Relaxed structures: amorphous Sn78Si22 oxide

A learned potential made each cell by melting and quenching, and DFT then relaxed it at 0 K.

A cell of the glass, with its volume free (O66Si7Sn26), relaxed in r2SCAN+rVV10:
99
Lattice="10.8961 0 0 0 10.8961 0 0 0 10.8961" pbc="T T T"
O 5.268 6.128 0.292
Sn 9.482 4.367 0.61
Sn 2.872 0.466 0.704
O 7.442 4.109 0.734
O 7.815 1.393 0.78
Si 8.843 0.119 0.887
O 2.897 6.704 0.874
O 10.875 8.232 0.941
O 7.878 9.744 1.202
O 4.857 0.711 1.326
Sn 5.861 2.735 1.351
Sn 2.167 3.466 1.352
Sn 5.915 9.843 1.426
Sn 0.898 6.596 1.466
O 2.211 9.79 1.566
O 10.778 3.107 1.784
O 4.176 3.883 1.78
O 10.12 0.182 1.973
O 9.96 5.673 2.107
Sn 4.444 6.062 2.205
O 2.212 1.69 2.282
O 1.581 4.99 2.456
Sn 0.481 9.411 2.484
O 5.235 8.166 2.568
O 6.199 5.54 2.927
O 6.545 2.629 3.213
Sn 0.295 1.543 3.279
O 1.282 7.655 3.265
O 6.03 10.307 3.443
Sn 10.486 4.391 3.574
O 9.487 2.456 3.946
O 9.933 8.831 3.895
O 3.543 6.052 3.996
Si 5.584 8.792 4.071
O 0.994 10.734 4.117
O 1.094 3.168 4.269
Sn 6.75 4.423 4.396
O 8.674 4.943 4.384
Sn 6.278 1.109 4.568
O 4.372 1.477 4.745
O 6.919 8.259 4.784
O 8.124 0.306 4.978
Sn 0.264 7.558 4.99
O 4.341 8.947 5.035
O 0.127 5.589 5.186
Sn 8.549 9.213 5.348
O 4.923 4.318 5.47
Si 3.658 5.41 5.463
O 7.086 2.713 5.751
Sn 8.984 1.945 5.948
O 10.879 1.443 5.953
O 9.368 7.462 5.996
O 2.476 4.62 6.207
O 1.541 8.521 6.174
Sn 1.04 3.304 6.306
O 7.074 5.333 6.308
Sn 1.112 10.719 6.33
Sn 9.086 5.514 6.368
O 5.909 0.275 6.55
O 4.091 6.561 6.549
O 10.147 9.869 6.485
O 9.901 3.668 6.558
Sn 4.04 1.232 6.658
Sn 3.513 8.397 6.75
O 2.161 1.726 6.776
O 3.045 10.35 6.97
Sn 5.831 4.109 7.354
O 7.795 9.537 7.35
Si 6.474 10.344 7.823
O 4.847 2.511 7.861
O 8.944 1.295 8.017
O 5.214 9.353 8.139
O 9.778 5.9 8.183
O 0.532 0.048 8.417
Sn 9.528 10.082 8.42
O 0.85 3.425 8.51
O 7.395 3.869 8.663
O 1.997 5.925 8.732
O 5.09 5.272 8.817
O 7.324 6.891 8.82
O 3.412 8.064 8.991
Si 8.927 6.894 9.15
O 6.798 0.224 9.191
O 9.609 8.341 9.268
Sn 0.063 1.702 9.433
Si 1.368 4.657 9.468
Si 4.306 9.337 9.54
Sn 7.559 2.056 9.631
O 3.491 10.685 9.815
Sn 3.64 6.19 9.883
O 9.475 2.869 10.121
Sn 6.774 5.38 10.076
O 9.618 0.118 10.312
O 5.737 2.631 10.325
O 2.687 4.207 10.402
O 8.749 6.039 10.583
O 1.568 1.794 10.738
O 0.358 5.094 10.69
O 5.231 8.896 10.768
